Relaxed structures: Cmcm CrB(010) on Fd-3m MgCu2(111)

12 cells of CrB(010) on 5 of MgCu2(111), with [101] along [1-21]; the film is strained by +3.6% and −0.4% in the plane and −0.5% along its normal. The learned potential PET-MAD placed the film on the substrate, for up to three pairs of terminations. DFT then relaxed up to 6 Å on each side of the interface, with the rest of the substrate held and the rest of the film rigid, and the same atoms of each slab alone.

The interface (B72Cr72Cu60Mg30), relaxed in r2SCAN+rVV10:
234
Lattice="0 8.4994 0 -12.2678 -4.2497 0 0 0 35.84" pbc="T T F"
Cu -11.025 -2.136 7.07
Cu -8.607 -2.135 7.071
Cu -7.363 0.022 7.07
Cu -2.456 0.022 7.07
Cu -11.06 2.115 7.071
Cu -8.572 2.114 7.07
Cu -6.153 2.115 7.071
Cu -3.665 2.114 7.07
Cu -1.246 2.115 7.071
Cu -9.817 4.271 7.07
Cu -4.91 4.271 7.07
Cu -0.003 4.271 7.07
Cu -6.118 6.364 7.07
Cu -3.7 6.364 7.071
Cu -1.211 6.364 7.07
Mg -9.815 -0.001 8.36
Mg -4.908 -0.001 8.36
Mg -7.362 4.248 8.36
Mg -2.455 4.248 8.36
Mg -0.001 8.498 8.36
Cu -7.361 -1.416 8.983
Cu -9.815 2.834 8.983
Cu -4.908 2.834 8.983
Cu -0.001 2.834 8.983
Cu -2.454 7.084 8.983
Mg -9.814 -2.835 9.485
Mg -7.361 1.415 9.485
Mg -2.453 1.415 9.485
Mg -4.907 5.664 9.485
Mg 0 5.664 9.485
Cu -11.037 -0.705 10.952
Cu -8.589 -0.707 10.953
Cu -6.13 -0.705 10.952
Cu -3.682 -0.707 10.953
Cu -9.814 1.415 10.953
Cu -4.907 1.415 10.953
Cu 0 1.415 10.953
Cu -11.043 3.543 10.953
Cu -8.584 3.544 10.952
Cu -6.136 3.543 10.953
Cu -3.677 3.545 10.952
Cu -1.228 3.543 10.953
Cu -7.36 5.664 10.953
Cu -2.453 5.664 10.953
Cu -1.223 7.794 10.952
Mg -12.265 1.36 12.378
Mg -7.339 1.429 12.425
Mg -4.92 5.683 12.424
Mg -9.804 -2.802 12.489
Mg -2.46 1.449 12.49
Cu -12.265 -4.165 12.897
Cu -9.75 -0.046 12.983
Cu -4.811 -0.028 12.959
Cu -7.455 4.215 12.959
Cu -2.515 4.207 12.985
Mg -9.814 2.815 13.273
Mg -2.454 7.066 13.276
Mg -0.001 2.833 13.54
Mg -7.407 -1.385 13.607
Mg -4.858 2.861 13.61
Cu -6.149 0.784 14.675
Cu -12.263 2.798 14.658
Cu -6.12 5.036 14.672
Cu -11.043 0.718 14.807
Cu -1.226 4.97 14.809
Cu -11.03 -3.505 14.905
Cu -1.237 0.742 14.902
Cu -9.866 -1.419 15.089
Cu -4.989 -1.377 15.06
Cu -8.515 0.735 15.069
Cu -2.399 2.828 15.087
Cu -7.274 2.875 15.063
Cu -8.541 4.991 15.146
Cu -3.754 4.984 15.076
Cu -3.727 0.734 15.155
Mg -9.895 2.907 16.017
Mg -2.364 7.149 16.019
Cu -12.265 1.436 16.78
Mg -12.265 -1.572 16.89
Mg -8.081 -1.596 17.042
Mg -4.181 2.652 17.046
Mg -12.265 3.829 16.988
Mg -6.148 0.561 17.148
Mg -6.111 4.808 17.146
Mg -10.029 0.442 17.219
Mg -2.232 4.684 17.222
Cu -10.094 -3.333 17.328
Cu -2.17 0.917 17.321
Cu -7.95 2.633 17.446
Cu -4.314 6.901 17.445
Cr -12.265 0.604 19.047
Cr -10.229 2.769 18.972
Cr -2.036 7.019 18.976
Cr -10.219 -1.484 19.09
Cr -6.155 -1.507 19.094
Cr -8.155 0.601 19.087
Cr -4.091 0.62 19.054
Cr -0.003 0.726 19.126
Cr -6.107 2.744 19.094
Cr -2.036 2.76 19.091
Cr -8.165 4.871 19.051
Cr -4.107 4.857 19.085
B -12.264 2.779 19.529
B -12.258 -1.459 19.59
B -8.183 -1.508 19.594
B -10.213 0.64 19.598
B -6.124 0.621 19.601
B -2.051 0.633 19.55
B -8.179 2.742 19.578
B -4.081 2.747 19.591
B -10.221 4.891 19.553
B -6.136 4.867 19.601
B -2.038 4.888 19.599
B -4.084 7 19.577
B -11.227 -2.535 20.625
B -9.194 -0.432 20.617
B -5.105 -0.439 20.604
B -11.245 1.716 20.552
B -7.154 1.687 20.61
B -3.066 1.687 20.598
B -9.212 3.812 20.565
B -5.109 3.807 20.623
B -1.016 3.828 20.617
B -7.16 5.928 20.612
B -3.053 5.957 20.579
B -1.028 8.067 20.567
Cr -3.06 -0.433 21.241
Cr -9.207 1.707 21.241
Cr -11.243 3.817 21.233
Cr -1.013 5.963 21.228
Cr -9.194 -2.573 21.251
Cr -11.24 -0.412 21.257
Cr -7.15 -0.44 21.259
Cr -5.103 1.679 21.255
Cr -1.024 1.695 21.254
Cr -7.168 3.812 21.25
Cr -3.062 3.825 21.253
Cr -5.103 5.942 21.253
Cr -11.243 1.697 22.842
Cr -9.2 3.818 22.845
Cr -3.062 5.947 22.848
Cr -1.019 8.069 22.842
Cr -11.243 -2.556 22.853
Cr -9.198 -0.429 22.855
Cr -5.104 -0.436 22.853
Cr -7.156 1.694 22.854
Cr -3.062 1.692 22.851
Cr -5.109 3.819 22.855
Cr -1.02 3.825 22.854
Cr -7.152 5.941 22.854
B -9.198 -2.555 23.471
B -11.242 -0.431 23.471
B -7.153 -0.431 23.471
B -3.064 -0.431 23.471
B -9.198 1.694 23.471
B -5.108 1.694 23.471
B -1.019 1.694 23.471
B -11.242 3.819 23.471
B -7.153 3.819 23.471
B -3.064 3.819 23.471
B -5.108 5.944 23.471
B -1.019 5.944 23.471
B -12.265 -3.618 24.482
B -10.22 -1.493 24.482
B -6.131 -1.493 24.482
B -12.265 0.632 24.482
B -8.176 0.632 24.482
B -4.087 0.632 24.482
B -10.22 2.757 24.482
B -6.131 2.757 24.482
B -2.042 2.757 24.482
B -8.176 4.882 24.482
B -4.087 4.882 24.482
B -2.042 7.007 24.482
Cr -12.265 -1.492 25.097
Cr -8.175 -1.492 25.097
Cr -10.22 0.633 25.097
Cr -6.131 0.633 25.097
Cr -2.042 0.633 25.097
Cr -12.265 2.758 25.097
Cr -8.175 2.758 25.097
Cr -4.086 2.758 25.097
Cr -10.22 4.883 25.097
Cr -6.131 4.883 25.097
Cr -2.042 4.883 25.097
Cr -4.086 7.008 25.097
Cr -12.263 -3.618 26.699
Cr -10.218 -1.493 26.699
Cr -6.129 -1.493 26.699
Cr -12.263 0.631 26.699
Cr -8.174 0.631 26.699
Cr -4.084 0.631 26.699
Cr -10.218 2.756 26.699
Cr -6.129 2.756 26.699
Cr -2.04 2.756 26.699
Cr -8.174 4.881 26.699
Cr -4.084 4.881 26.699
Cr -2.04 7.006 26.699
B -12.265 -1.494 27.331
B -8.175 -1.494 27.331
B -10.22 0.63 27.331
B -6.131 0.63 27.331
B -2.041 0.63 27.331
B -12.265 2.755 27.331
B -8.175 2.755 27.331
B -4.086 2.755 27.331
B -10.22 4.88 27.331
B -6.131 4.88 27.331
B -2.041 4.88 27.331
B -4.086 7.005 27.331
B -11.243 -2.557 28.407
B -9.199 -0.432 28.407
B -5.109 -0.432 28.407
B -11.243 1.693 28.407
B -7.154 1.693 28.407
B -3.065 1.693 28.407
B -9.199 3.818 28.407
B -5.109 3.818 28.407
B -1.02 3.818 28.407
B -7.154 5.943 28.407
B -3.065 5.943 28.407
B -1.02 8.067 28.407
Cr -9.199 -2.556 28.832
Cr -11.244 -0.431 28.832
Cr -7.154 -0.431 28.832
Cr -3.065 -0.431 28.832
Cr -9.199 1.694 28.832
Cr -5.11 1.694 28.832
Cr -1.021 1.694 28.832
Cr -11.244 3.819 28.832
Cr -7.154 3.819 28.832
Cr -3.065 3.819 28.832
Cr -5.11 5.944 28.832
Cr -1.021 5.944 28.832
